Relaxed structures: Im-3m Na(111) on Fm-3m Co2MnSi(111)

3 cells of Na(111) on 7 of Co2MnSi(111), with [11-2] along [2-31]; the film is strained by +1.8% and +1.8% in the plane and −0.8% along its normal. The learned potential PET-MAD placed the film on the substrate, for up to three pairs of terminations. DFT then relaxed up to 6 Å on each side of the interface, with the rest of the substrate held and the rest of the film rigid, and the same atoms of each slab alone.

The interface (Co56Mn28Na30Si28), relaxed in r2SCAN+rVV10:
142
Lattice="-1.9704 10.2383 0 -7.8814 -6.8255 0 0 0 38.4" pbc="T T F"
Si -7.881 -2.275 7.42
Si -3.941 -2.275 7.42
Si -5.911 1.138 7.42
Si -1.97 1.138 7.42
Si -7.881 4.55 7.42
Si -3.941 4.55 7.42
Si -1.97 7.963 7.42
Co -7.881 -4.55 8.225
Co -5.911 -1.138 8.225
Co -1.97 -1.138 8.225
Co -7.881 2.275 8.225
Co -3.941 2.275 8.225
Co -5.911 5.688 8.225
Co -1.97 5.688 8.225
Mn -5.911 -3.413 9.029
Mn -7.881 0 9.029
Mn -3.941 0 9.029
Mn 0 0 9.029
Mn -5.911 3.413 9.029
Mn -1.97 3.413 9.029
Mn -3.941 6.826 9.029
Co -7.881 -2.275 9.833
Co -3.941 -2.275 9.833
Co -5.911 1.138 9.833
Co -1.97 1.138 9.833
Co -7.881 4.55 9.833
Co -3.941 4.55 9.833
Co -1.97 7.963 9.833
Si -7.881 -4.55 10.638
Si -5.911 -1.138 10.638
Si -1.97 -1.138 10.638
Si -7.881 2.275 10.638
Si -3.941 2.275 10.638
Si -5.911 5.688 10.638
Si -1.97 5.688 10.638
Co -5.911 -3.413 11.442
Co -7.881 0 11.442
Co -3.941 0 11.442
Co 0 0 11.442
Co -5.911 3.413 11.442
Co -1.97 3.413 11.442
Co -3.941 6.826 11.442
Mn -7.881 -2.275 12.247
Mn -3.941 -2.275 12.247
Mn -5.911 1.138 12.247
Mn -1.97 1.138 12.247
Mn -7.881 4.55 12.247
Mn -3.941 4.55 12.247
Mn -1.97 7.963 12.247
Co -7.881 -4.55 13.051
Co -5.911 -1.138 13.051
Co -1.97 -1.138 13.051
Co -7.881 2.275 13.051
Co -3.941 2.275 13.051
Co -5.911 5.688 13.051
Co -1.97 5.688 13.051
Si -5.911 -3.413 13.855
Si -7.881 0 13.855
Si -3.941 0 13.855
Si 0 0 13.855
Si -5.911 3.413 13.855
Si -1.97 3.413 13.855
Si -3.941 6.826 13.855
Co -7.884 -2.275 14.661
Co -3.94 -2.278 14.661
Co -5.91 1.138 14.661
Co -1.971 1.136 14.661
Co -3.941 4.55 14.669
Co -7.881 4.55 14.661
Co -1.97 7.961 14.661
Mn -7.886 -4.551 15.465
Mn -5.912 -1.14 15.462
Mn -1.97 -1.143 15.465
Mn -7.88 2.276 15.465
Mn -3.941 2.275 15.471
Mn -5.911 5.684 15.471
Mn -1.974 5.686 15.472
Co -5.915 -3.416 16.233
Co -7.882 0 16.234
Co -3.94 -0.005 16.233
Co -1.971 10.236 16.239
Co -5.909 3.411 16.252
Co -1.974 3.413 16.251
Co -3.943 6.82 16.253
Si -7.886 -2.276 17.067
Si -3.942 -2.286 17.066
Si -5.906 1.134 17.066
Si -1.971 1.131 17.065
Si -7.882 4.547 17.066
Si -3.941 4.545 17.107
Si -1.968 7.959 17.067
Co -7.891 -4.551 17.862
Co -5.912 -1.141 17.854
Co -1.969 -1.15 17.862
Co -7.875 2.277 17.862
Co -3.932 2.27 17.876
Co -5.918 5.678 17.877
Co -1.974 5.694 17.877
Mn -5.926 -3.417 18.627
Mn -7.877 0.009 18.628
Mn -3.935 -0.014 18.627
Mn -1.972 10.236 18.64
Mn -5.9 3.402 18.666
Mn -1.972 3.425 18.666
Mn -3.955 6.816 18.668
Co -3.996 -2.275 19.368
Co -7.856 -2.239 19.368
Co -5.891 1.089 19.366
Co -1.963 1.118 19.361
Co -7.903 4.544 19.363
Co -1.964 7.979 19.366
Co -3.943 4.544 19.463
Na -7.893 -4.451 21.017
Na -2.066 -1.19 21.022
Na -7.79 2.219 21.023
Na -3.892 2.085 21.128
Na -6.107 5.742 21.133
Na -1.834 5.822 21.129
Na -5.911 -1.137 21.296
Na -9.838 3.413 23.133
Na -3.932 4.549 23.127
Na -8.302 -3.067 24.116
Na -2.991 -2.271 24.13
Na -6.365 1.942 24.124
Na -3.04 1.231 25.134
Na -1.482 6.973 25.144
Na -7.233 5.455 25.154
Na -5.883 -1.135 26.439
Na -9.823 3.415 26.439
Na -3.912 4.553 26.439
Na -8.509 -3.409 27.66
Na -6.539 2.279 27.66
Na -4.568 7.966 27.66
Na -9.162 0.006 28.986
Na -3.252 1.144 28.986
Na -7.192 5.694 28.986
Na -5.875 -1.129 29.949
Na -9.815 3.422 29.949
Na -3.904 4.559 29.949
Na -8.493 -3.404 31.074
Na -6.522 2.284 31.074
Na -4.552 7.972 31.074

The strained slab of Im-3m Na(111) alone (Na30), relaxed in r2SCAN+rVV10:
30
Lattice="-1.9704 10.2383 0 -7.8814 -6.8255 0 0 0 24" pbc="T T F"
Na -8.481 -3.392 6.802
Na -6.538 2.288 6.814
Na -4.56 7.979 6.815
Na -9.162 0.02 8.045
Na -3.244 1.162 8.027
Na -7.181 5.707 8.049
Na -5.873 -1.12 8.912
Na -9.815 3.431 8.91
Na -3.9 4.559 8.91
Na -8.502 -3.399 10.265
Na -6.533 2.289 10.266
Na -4.561 7.973 10.264
Na -9.16 0.01 11.548
Na -3.251 1.147 11.538
Na -7.192 5.699 11.548
Na -5.877 -1.128 12.563
Na -9.818 3.422 12.563
Na -3.907 4.56 12.563
Na -8.504 -3.402 13.784
Na -6.533 2.286 13.784
Na -4.563 7.974 13.784
Na -9.157 0.013 15.11
Na -3.246 1.151 15.11
Na -7.187 5.701 15.11
Na -5.869 -1.121 16.073
Na -9.81 3.429 16.073
Na -3.899 4.567 16.073
Na -8.488 -3.397 17.198
Na -6.517 2.291 17.198
Na -4.547 7.979 17.198

The interface (Co56Mn28Na30Si28), relaxed in r2SCAN+rVV10:
142
Lattice="-1.9704 10.2383 0 -7.8814 -6.8255 0 0 0 38.4" pbc="T T F"
Co -7.881 -2.275 7.157
Co -3.941 -2.275 7.157
Co -5.911 1.138 7.157
Co -1.97 1.138 7.157
Co -7.881 4.55 7.157
Co -3.941 4.55 7.157
Co -1.97 7.963 7.157
Mn -7.881 -4.55 7.961
Mn -5.911 -1.138 7.961
Mn -1.97 -1.138 7.961
Mn -7.881 2.275 7.961
Mn -3.941 2.275 7.961
Mn -5.911 5.688 7.961
Mn -1.97 5.688 7.961
Co -5.911 -3.413 8.765
Co -7.881 0 8.765
Co -3.941 0 8.765
Co 0 0 8.765
Co -5.911 3.413 8.765
Co -1.97 3.413 8.765
Co -3.941 6.826 8.765
Si -7.881 -2.275 9.57
Si -3.941 -2.275 9.57
Si -5.911 1.138 9.57
Si -1.97 1.138 9.57
Si -7.881 4.55 9.57
Si -3.941 4.55 9.57
Si -1.97 7.963 9.57
Co -7.881 -4.55 10.374
Co -5.911 -1.138 10.374
Co -1.97 -1.138 10.374
Co -7.881 2.275 10.374
Co -3.941 2.275 10.374
Co -5.911 5.688 10.374
Co -1.97 5.688 10.374
Mn -5.911 -3.413 11.179
Mn -7.881 0 11.179
Mn -3.941 0 11.179
Mn 0 0 11.179
Mn -5.911 3.413 11.179
Mn -1.97 3.413 11.179
Mn -3.941 6.826 11.179
Co -7.881 -2.275 11.983
Co -3.941 -2.275 11.983
Co -5.911 1.138 11.983
Co -1.97 1.138 11.983
Co -7.881 4.55 11.983
Co -3.941 4.55 11.983
Co -1.97 7.963 11.983
Si -7.881 -4.55 12.787
Si -5.911 -1.138 12.787
Si -1.97 -1.138 12.787
Si -7.881 2.275 12.787
Si -3.941 2.275 12.787
Si -5.911 5.688 12.787
Si -1.97 5.688 12.787
Co -5.911 -3.413 13.592
Co -7.881 0 13.592
Co -3.941 0 13.592
Co 0 0 13.592
Co -5.911 3.413 13.592
Co -1.97 3.413 13.592
Co -3.941 6.826 13.592
Mn -7.881 -2.273 14.38
Mn -3.939 -2.273 14.38
Mn -5.911 1.14 14.382
Mn -1.969 1.139 14.381
Mn -7.88 4.551 14.38
Mn -3.939 4.552 14.381
Mn -1.97 7.965 14.387
Co -7.88 -4.548 15.215
Co -5.911 -1.134 15.216
Co -1.97 -1.134 15.22
Co -7.881 2.279 15.22
Co -3.939 2.279 15.216
Co -5.909 5.692 15.215
Co -1.969 5.691 15.22
Si -5.91 -3.409 16.008
Si -7.882 0.005 16.014
Si -3.941 0.004 16.009
Si 0 0.001 16.013
Si -5.909 3.417 16.009
Si -1.969 3.415 16.009
Si -3.938 6.83 16.013
Co -7.88 -2.274 16.75
Co -3.94 -2.272 16.751
Co -5.911 1.142 16.754
Co -1.97 1.137 16.753
Co -7.878 4.552 16.75
Co -3.936 4.552 16.753
Co -1.968 7.965 16.769
Mn -7.877 -4.551 17.715
Mn -5.909 -1.133 17.716
Mn -1.965 -1.138 17.728
Mn -7.879 2.279 17.728
Mn -3.936 2.277 17.719
Mn -5.903 5.692 17.716
Mn -1.964 5.693 17.727
Co -7.877 -6.821 18.441
Co -5.904 -3.408 18.433
Co -7.874 0.006 18.444
Co -3.938 0.004 18.438
Co -5.904 3.421 18.434
Co -1.961 3.414 18.433
Co -3.933 6.828 18.445
Si -7.871 -2.276 19.003
Si -3.939 -2.273 19.005
Si -1.974 1.139 19.009
Si -5.901 1.152 19.01
Si -3.927 4.542 19.008
Si -7.873 4.56 19.004
Si -1.963 7.968 19.044
Na -7.914 -4.58 20.856
Na -5.918 -1.092 20.855
Na -2.062 -1.112 20.921
Na -7.808 2.367 20.923
Na -1.933 5.585 20.913
Na -5.852 5.677 20.853
Na -3.934 2.278 20.976
Na -5.901 -3.457 23.394
Na -1.955 7.934 23.387
Na -6.269 0.284 24.21
Na -1.042 1.158 24.197
Na -4.428 5.216 24.199
Na -3.244 -1.446 25.276
Na -7.428 3.479 25.279
Na -1.079 4.617 25.271
Na -5.88 -3.481 26.611
Na -3.909 2.207 26.611
Na -1.939 7.895 26.611
Na -6.536 -0.067 27.833
Na -0.625 1.071 27.833
Na -4.566 5.621 27.833
Na -3.249 -1.202 29.158
Na -7.189 3.349 29.158
Na -1.278 4.486 29.158
Na -5.872 -3.474 30.121
Na -3.901 2.214 30.121
Na -1.931 7.902 30.121
Na -6.52 -0.062 31.246
Na -0.609 1.076 31.246
Na -4.549 5.626 31.246

The interface (Co56Mn28Na30Si28), relaxed in r2SCAN+rVV10:
142
Lattice="-1.9704 10.2383 0 -7.8814 -6.8255 0 0 0 38.4" pbc="T T F"
Co -5.911 -3.413 7.664
Co -7.881 0 7.664
Co -3.941 0 7.664
Co 0 0 7.664
Co -5.911 3.413 7.664
Co -1.97 3.413 7.664
Co -3.941 6.826 7.664
Si -7.881 -2.275 8.468
Si -3.941 -2.275 8.468
Si -5.911 1.138 8.468
Si -1.97 1.138 8.468
Si -7.881 4.55 8.468
Si -3.941 4.55 8.468
Si -1.97 7.963 8.468
Co -7.881 -4.55 9.273
Co -5.911 -1.138 9.273
Co -1.97 -1.138 9.273
Co -7.881 2.275 9.273
Co -3.941 2.275 9.273
Co -5.911 5.688 9.273
Co -1.97 5.688 9.273
Mn -5.911 -3.413 10.077
Mn -7.881 0 10.077
Mn -3.941 0 10.077
Mn 0 0 10.077
Mn -5.911 3.413 10.077
Mn -1.97 3.413 10.077
Mn -3.941 6.826 10.077
Co -7.881 -2.275 10.882
Co -3.941 -2.275 10.882
Co -5.911 1.138 10.882
Co -1.97 1.138 10.882
Co -7.881 4.55 10.882
Co -3.941 4.55 10.882
Co -1.97 7.963 10.882
Si -7.881 -4.55 11.686
Si -5.911 -1.138 11.686
Si -1.97 -1.138 11.686
Si -7.881 2.275 11.686
Si -3.941 2.275 11.686
Si -5.911 5.688 11.686
Si -1.97 5.688 11.686
Co -5.911 -3.413 12.49
Co -7.881 0 12.49
Co -3.941 0 12.49
Co 0 0 12.49
Co -5.911 3.413 12.49
Co -1.97 3.413 12.49
Co -3.941 6.826 12.49
Mn -7.881 -2.275 13.295
Mn -3.941 -2.275 13.295
Mn -5.911 1.138 13.295
Mn -1.97 1.138 13.295
Mn -7.881 4.55 13.295
Mn -3.941 4.55 13.295
Mn -1.97 7.963 13.295
Co -7.881 -4.55 14.099
Co -5.911 -1.138 14.099
Co -1.97 -1.138 14.099
Co -7.881 2.275 14.099
Co -3.941 2.275 14.099
Co -5.911 5.688 14.099
Co -1.97 5.688 14.099
Si -5.902 -3.416 14.903
Si -7.883 0.007 14.904
Si -3.941 -0.003 14.905
Si -0.002 0.002 14.905
Si -5.911 3.411 14.891
Si -1.975 3.404 14.906
Si -3.936 6.824 14.903
Co -7.879 -2.276 15.665
Co -3.936 -2.275 15.714
Co -5.921 1.134 15.716
Co -1.969 1.136 15.716
Co -3.931 4.542 15.714
Co -7.878 4.561 15.714
Co -1.967 7.963 15.713
Mn -7.877 -4.541 16.515
Mn -5.917 -1.143 16.513
Mn -1.966 -1.139 16.544
Mn -7.892 2.292 16.495
Mn -3.947 2.256 16.488
Mn -5.888 5.689 16.489
Mn -1.958 5.678 16.516
Co -5.881 -3.424 17.337
Co -7.878 0.021 17.338
Co -3.956 -0.027 17.318
Co -0.011 0.029 17.32
Co -5.908 3.413 17.262
Co -1.984 3.395 17.337
Co -3.904 6.817 17.316
Si -7.868 -2.275 17.967
Si -3.949 -2.287 18.137
Si -1.972 1.153 18.148
Si -1.946 7.944 18.13
Si -5.953 1.128 18.179
Si -3.906 4.509 18.176
Si -7.862 4.592 18.172
Co -3.984 2.202 18.829
Co -7.94 2.347 18.848
Co -5.812 5.693 18.838
Co -7.886 -4.387 18.925
Co -6.023 -1.224 18.927
Co -1.816 5.6 18.933
Co -1.955 -1.15 19.013
Mn -5.923 3.412 19.612
Mn -7.84 -6.598 19.706
Mn -4.124 -0.052 19.7
Mn -3.761 6.667 19.698
Mn -5.737 -3.538 19.827
Mn -7.854 0.191 19.831
Mn -2.156 3.304 19.836
Na -3.506 -2.343 21.649
Na -2.226 0.732 21.727
Na -2.123 8.361 21.656
Na -5.556 1.53 21.763
Na -7.708 4.067 21.777
Na -4.435 4.641 21.75
Na -7.86 -4.087 22.049
Na -6.314 -1.344 22.07
Na -1.57 5.435 22.066
Na -4.81 -3.846 24.294
Na -8.027 1.204 24.282
Na -2.913 2.71 24.288
Na -7.506 -5.81 25.244
Na -4.976 -0.155 25.235
Na -3.248 6.031 25.246
Na -7.872 -2.253 26.369
Na -1.961 -1.115 26.369
Na -5.902 3.435 26.369
Na -4.588 -3.389 27.59
Na -8.528 1.161 27.59
Na -2.617 2.299 27.59
Na -7.211 -5.662 28.915
Na -5.241 0.026 28.915
Na -3.271 5.714 28.915
Na -7.864 -2.246 29.879
Na -1.953 -1.108 29.879
Na -5.894 3.442 29.879
Na -4.571 -3.384 31.003
Na -8.512 1.167 31.003
Na -2.601 2.304 31.003
